Relaxed surfaces of Hf7Ca2O16 (P-31m)

Miller indices refer to the conventional cell with roughly a = 6.3 Å, c = 8.8 Å. A slab's termination, or an adsorbate's site, needn't be the most stable one. Unless it was free, the lattice is the bulk crystal's, which may come from another functional.

A (2-1-11) slab (8 Ca, 28 Hf and 64 O atoms), relaxed in r2SCAN:
100
Lattice="10.8955 0 0 5.4025 9.4618 0 0 0 25.8332" pbc="T T F"
O 14.142 6.214 7.469
O 12.408 9.2 7.469
O 12.623 3.55 7.603
O 9.342 9.201 7.603
O 0.164 0.095 7.685
O 10.709 6.217 7.835
O 9.161 3.629 7.986
O 7.694 6.156 7.986
Hf 12.669 7.355 8.237
Ca 9.073 1.06 8.372
Ca 5.419 7.353 8.372
Hf 5.511 0.651 8.522
Hf 10.983 4.26 8.494
Hf 3.298 4.464 8.522
Hf 9.145 7.425 8.494
Hf 1.64 0.952 8.633
O 6.821 2.228 8.624
Hf 7.279 4.226 8.56
O 5.317 4.818 8.624
O 3.53 2.049 9.018
O 11.093 2.245 9.268
O 7.45 8.52 9.268
O 14.066 8.166 9.429
O 12.645 5.56 9.474
O 11.098 8.225 9.474
O 7.526 4.369 10.502
O 5.293 0.962 10.566
O 3.46 4.12 10.566
O 10.745 4.303 10.601
O 9.065 7.198 10.601
O 1.6 0.929 10.838
O 9.412 0.938 10.921
O 5.481 7.709 10.921
Hf 3.576 2.076 11.125
Hf 10.851 2.278 11.329
Hf 7.358 8.294 11.329
Hf 14.494 8.414 11.422
Ca 7.214 2.064 11.472
Hf 12.719 5.068 11.533
Ca 5.369 5.241 11.472
Hf 10.708 8.532 11.533
Hf 9.024 5.239 11.662
O 14.142 6.412 11.974
O 12.581 9.101 11.974
O 10.918 6.338 12.091
O 3.593 0.102 12.222
O 1.87 3.07 12.222
O 9.2 3.245 12.213
O 7.379 6.381 12.213
O 4.965 2.882 12.368
O 14.905 8.653 13.465
O 10.874 1.971 13.612
O 12.49 5.155 13.62
O 10.67 8.291 13.62
O 7.104 8.465 13.612
O 8.951 5.197 13.742
O 7.289 2.434 13.859
O 5.728 5.123 13.859
Hf 10.846 6.297 14.171
Hf 9.162 3.003 14.301
Hf 7.151 6.468 14.301
Ca 7.253 0.009 14.361
Hf 5.376 3.121 14.411
Ca 3.605 6.294 14.361
Hf 12.511 3.241 14.504
Hf 9.018 9.258 14.504
Hf 16.293 9.459 14.708
O 5.055 1.136 14.912
O 3.493 3.826 14.912
O 1.972 1.145 14.996
O 10.804 4.338 15.232
O 9.124 7.232 15.232
O 9.174 1.112 15.267
O 12.344 7.166 15.332
O 5.514 7.416 15.267
O 8.771 3.311 16.359
O 5.804 3.369 16.404
O 7.224 5.975 16.359
O 12.419 3.015 16.565
O 8.776 9.29 16.565
O 0.041 0.024 16.815
Hf 1.932 1.121 17.201
O 14.553 6.717 17.209
O 13.049 9.307 17.209
Hf 8.956 1.423 17.311
Hf 10.724 4.11 17.339
Hf 5.676 7.072 17.311
Hf 8.887 7.275 17.339
Hf 12.591 7.309 17.273
Ca 5.394 1.013 17.461
Ca 3.555 4.182 17.461
Hf 7.2 4.18 17.596
O 12.176 5.38 17.848
O 10.709 7.906 17.848
O 9.16 5.318 17.999
O 3.408 1.978 18.148
O 10.528 2.334 18.23
O 7.247 7.985 18.23
O 7.461 2.336 18.364
O 5.728 5.321 18.364

A (0001) slab (4 Ca, 14 Hf and 32 O atoms), relaxed in r2SCAN:
50
Lattice="6.3166 0 0 -3.1583 5.4703 0 0 0 31.1583" pbc="T T F"
O 1.816 0 7.548
O -0.908 1.573 7.548
O 2.25 3.897 7.548
Hf 4.024 0 8.165
Hf 1.147 1.986 8.165
Hf -2.012 3.484 8.165
O 3.158 1.823 8.705
O 0 3.647 8.705
O 4.501 0 10.09
O 0.908 1.573 10.09
O -2.25 3.898 10.09
Hf 0 0 11.143
Ca 3.158 1.823 11.133
Ca 0 3.647 11.133
O 1.756 0 12.227
O -0.878 1.521 12.227
O 2.28 3.95 12.227
O 3.158 1.823 13.569
O 0 3.647 13.569
Hf 2.312 0 14.156
Hf -1.156 2.002 14.156
Hf 2.002 3.468 14.156
O 4.351 0 14.773
O 0.983 1.703 14.773
O -2.175 3.768 14.773
O 1.966 0 16.386
O -0.983 1.703 16.386
O 2.175 3.768 16.386
Hf 4.005 0 17.003
Hf 1.156 2.002 17.003
Hf -2.002 3.468 17.003
O 3.158 1.823 17.589
O 0 3.647 17.589
O 4.561 0 18.931
O 0.878 1.521 18.931
O -2.28 3.95 18.931
Hf 0 0 20.015
Ca 3.158 1.823 20.026
Ca 0 3.647 20.026
O 1.816 0 21.068
O -0.908 1.573 21.068
O 2.25 3.898 21.068
O 3.158 1.823 22.453
O 0 3.647 22.453
Hf 2.293 0 22.993
Hf -1.147 1.986 22.993
Hf 2.012 3.484 22.993
O 4.5 0 23.61
O 0.908 1.573 23.61
O -2.25 3.897 23.61

A (2-1-12) slab (8 Ca, 28 Hf and 64 O atoms), relaxed in r2SCAN:
100
Lattice="10.8955 0 0 0 10.9407 0 0 0 25.5596" pbc="T T F"
O 3.645 1.801 7.297
O 3.645 9.14 7.297
O 3.387 5.47 7.842
Hf 2.804 0 8.043
Hf 2.735 3.359 8.22
Hf 2.735 7.582 8.22
O 6.991 0 8.364
O 1.568 1.486 8.761
Ca 5.608 1.8 8.829
Ca 5.608 9.141 8.829
O 1.568 9.455 8.761
O 6.69 4.059 8.857
O 6.69 6.882 8.857
Hf 5.246 5.47 9.145
O 9.564 2.117 9.236
O 9.564 8.823 9.236
O 1.202 3.897 9.418
O 9.249 5.47 9.406
O 1.202 7.044 9.418
O 4.047 0 9.496
O 4.125 3.518 9.497
O 4.125 7.423 9.497
Hf 8.25 0 9.808
Hf 8.41 3.63 9.849
Hf 8.41 7.311 9.849
O 7.311 1.793 10.337
O 7.311 9.147 10.337
Hf 0.377 2.032 10.384
Hf 0.377 8.909 10.384
Hf 0.445 5.47 10.491
O 10.357 0 10.664
O 5.223 5.47 11.124
O 10.258 3.875 11.215
O 10.258 7.066 11.215
O 2.166 1.634 11.502
O 2.166 9.307 11.502
Hf 3.506 0 11.571
O 4.927 1.489 11.654
O 4.927 9.452 11.654
Ca 3.712 3.552 11.757
O 7.763 3.768 11.823
O 7.763 7.172 11.823
Ca 3.712 7.389 11.757
O 1.943 5.47 11.878
O 7.723 0 11.983
Hf 6.695 1.969 12.34
Hf 6.695 8.971 12.34
O 10.563 1.793 12.439
O 10.563 9.148 12.439
Hf 9.688 0 12.792
Hf 6.52 5.47 12.768
O 5.644 3.677 13.12
O 5.644 7.263 13.12
Hf 9.512 3.501 13.22
Hf 9.512 7.44 13.22
O 8.485 5.47 13.576
O 3.369 0 13.682
O 8.445 1.702 13.737
O 8.445 9.239 13.737
Ca 1.6 1.919 13.803
Ca 1.6 9.022 13.803
O 0.385 3.981 13.906
O 0.385 6.959 13.906
Hf 1.806 5.47 13.988
O 3.146 3.836 14.057
O 3.146 7.104 14.057
O 5.95 1.596 14.345
O 5.95 9.345 14.345
O 0.089 0 14.435
O 5.851 5.47 14.896
Hf 4.867 0 15.069
Hf 4.935 3.439 15.175
O 8.896 3.677 15.223
O 8.896 7.264 15.223
Hf 4.935 7.502 15.175
Hf 7.797 1.84 15.711
Hf 7.797 9.1 15.711
Hf 7.957 5.47 15.752
O 4.11 1.574 16.142
O 1.187 1.952 16.062
O 1.265 5.47 16.063
O 1.187 8.988 16.062
O 4.11 9.367 16.142
O 6.958 0 16.154
O 6.644 3.353 16.324
O 6.644 7.588 16.324
Hf 0.066 0 16.415
O 9.518 1.412 16.703
Ca 10.599 3.671 16.731
Ca 10.599 7.27 16.731
O 9.518 9.529 16.703
O 3.744 3.984 16.799
O 3.744 6.956 16.799
O 9.217 5.47 17.196
Hf 2.577 2.112 17.34
Hf 2.577 8.829 17.34
Hf 2.508 5.47 17.517
O 1.925 0 17.718
O 1.668 3.67 18.263
O 1.668 7.271 18.263
